Relaxed structures: Fm-3m Rh(111) on P-3m1 La2O3(0001)

9 cells of Rh(111) on 4 of La2O3(0001), with [01-1] along [11-20]; the film is strained by −2.5% and −2.5% in the plane and +1.5% along its normal. The learned potential PET-MAD placed the film on the substrate, for up to three pairs of terminations. DFT then relaxed up to 6 Å on each side of the interface, with the rest of the substrate held and the rest of the film rigid, and the same atoms of each slab alone.

The interface (La24O36Rh54), relaxed in r2SCAN+rVV10:
114
Lattice="7.8482 0 0 -3.9241 6.7967 0 0 0 43.2" pbc="T T F"
O -0.001 2.262 6.705
O 3.923 2.262 6.705
O -1.963 5.66 6.705
O 1.961 5.66 6.705
La 1.959 1.127 7.333
La 5.883 1.127 7.333
La -0.003 4.525 7.333
La 3.921 4.525 7.333
O 0.003 0.007 8.868
O 3.927 0.007 8.868
O -1.959 3.405 8.868
O 1.965 3.405 8.868
La -0.003 2.263 10.362
La 3.921 2.263 10.362
La -1.965 5.662 10.362
La 1.959 5.662 10.362
O 1.964 1.134 11.036
O 5.888 1.134 11.036
O 0.002 4.532 11.036
O 3.926 4.532 11.036
O 0 2.266 12.802
O 3.924 2.266 12.802
O -1.962 5.664 12.802
O 1.962 5.664 12.802
La 1.962 1.133 13.46
La 5.886 1.133 13.46
La 0 4.531 13.46
La 3.924 4.531 13.46
O 0 0 14.95
O 3.924 0 14.95
O -1.962 3.398 14.95
O 1.962 3.398 14.95
La 0 2.266 16.441
La 3.924 2.266 16.441
La -1.962 5.664 16.441
La 1.962 5.664 16.441
O 1.962 1.133 17.099
O 5.886 1.133 17.099
O 0 4.531 17.099
O 3.924 4.531 17.099
O -1.962 5.664 18.802
O -0.013 2.258 18.927
O 3.938 2.258 18.926
O 1.962 5.68 18.927
La 1.962 1.099 19.523
La -0.028 4.548 19.523
La 3.953 4.547 19.523
La 5.886 1.133 19.637
O -1.961 3.594 20.991
O -3.755 6.699 20.993
O -0.169 6.701 20.991
O 1.963 3.398 21.239
O 5.887 1.133 22.442
La -1.961 5.663 22.408
La 0.023 2.278 22.601
La 3.902 2.277 22.602
La 1.965 5.639 22.601
O 1.962 1.079 23.28
O -0.043 4.557 23.278
O 3.971 4.557 23.279
Rh 1.955 0.433 25.288
Rh -0.614 4.884 25.279
Rh 4.525 4.884 25.288
Rh 4.578 0.384 25.558
Rh 7.179 0.385 25.558
Rh 3.257 2.649 25.626
Rh 5.879 2.636 25.557
Rh 0.654 2.65 25.627
Rh 1.954 4.902 25.627
Rh -1.969 5.666 27.495
Rh 0.657 1.124 27.727
Rh 3.246 1.122 27.732
Rh 5.875 1.137 27.727
Rh -0.669 3.421 27.731
Rh 4.574 3.422 27.731
Rh 0.625 5.662 27.731
Rh 3.278 5.663 27.727
Rh 1.952 3.402 27.816
Rh -0.669 1.892 29.931
Rh 1.95 1.88 29.947
Rh 4.569 1.891 29.931
Rh -1.974 4.171 29.91
Rh 0.631 4.165 29.947
Rh 3.27 4.165 29.946
Rh -3.274 6.42 29.907
Rh -0.676 6.418 29.91
Rh 1.95 6.428 29.931
Rh 1.948 0.385 32.16
Rh 4.564 0.385 32.16
Rh 7.18 0.385 32.16
Rh 0.64 2.65 32.16
Rh 3.256 2.65 32.16
Rh 5.872 2.65 32.16
Rh -0.669 4.916 32.16
Rh 1.948 4.916 32.16
Rh 4.564 4.916 32.16
Rh 0.643 1.133 34.352
Rh 3.259 1.133 34.352
Rh 5.875 1.133 34.352
Rh -0.665 3.398 34.352
Rh 1.951 3.398 34.352
Rh 4.568 3.398 34.352
Rh -1.973 5.664 34.352
Rh 0.643 5.664 34.352
Rh 3.259 5.664 34.352
Rh -0.666 1.89 36.534
Rh 1.95 1.89 36.534
Rh 4.566 1.89 36.534
Rh -1.974 4.155 36.534
Rh 0.642 4.155 36.534
Rh 3.258 4.155 36.534
Rh -3.282 6.421 36.534
Rh -0.666 6.421 36.534
Rh 1.95 6.421 36.534

The strained slab of Fm-3m Rh(111) alone (Rh54), relaxed in r2SCAN+rVV10:
54
Lattice="7.8482 0 0 -3.9241 6.7967 0 0 0 24" pbc="T T F"
Rh 1.956 0.379 6.514
Rh 4.572 0.38 6.514
Rh 7.188 0.379 6.514
Rh 0.648 2.645 6.514
Rh 3.263 2.645 6.514
Rh 5.88 2.645 6.514
Rh -0.66 4.911 6.513
Rh 1.956 4.911 6.514
Rh 4.572 4.911 6.515
Rh 0.646 1.134 8.693
Rh 3.263 1.134 8.694
Rh 5.878 1.134 8.695
Rh -0.662 3.4 8.694
Rh 1.955 3.4 8.694
Rh 4.57 3.4 8.693
Rh -1.969 5.665 8.694
Rh 0.646 5.665 8.692
Rh 3.262 5.665 8.694
Rh -0.662 1.891 10.886
Rh 1.953 1.891 10.887
Rh 4.569 1.891 10.887
Rh -1.97 4.157 10.887
Rh 0.646 4.157 10.887
Rh 3.262 4.157 10.887
Rh -3.278 6.423 10.887
Rh -0.662 6.422 10.887
Rh 1.953 6.423 10.888
Rh 1.954 0.383 13.113
Rh 4.57 0.383 13.113
Rh 7.186 0.383 13.113
Rh 0.646 2.648 13.113
Rh 3.262 2.648 13.113
Rh 5.878 2.648 13.113
Rh -0.662 4.914 13.113
Rh 1.954 4.914 13.113
Rh 4.57 4.914 13.113
Rh 0.65 1.131 15.305
Rh 3.266 1.131 15.305
Rh 5.882 1.131 15.305
Rh -0.658 3.396 15.305
Rh 1.958 3.396 15.305
Rh 4.574 3.396 15.305
Rh -1.966 5.662 15.305
Rh 0.65 5.662 15.305
Rh 3.266 5.662 15.305
Rh -0.66 1.887 17.487
Rh 1.957 1.887 17.487
Rh 4.573 1.887 17.487
Rh -1.968 4.153 17.487
Rh 0.648 4.153 17.487
Rh 3.265 4.153 17.487
Rh -3.276 6.418 17.487
Rh -0.66 6.418 17.487
Rh 1.957 6.418 17.487
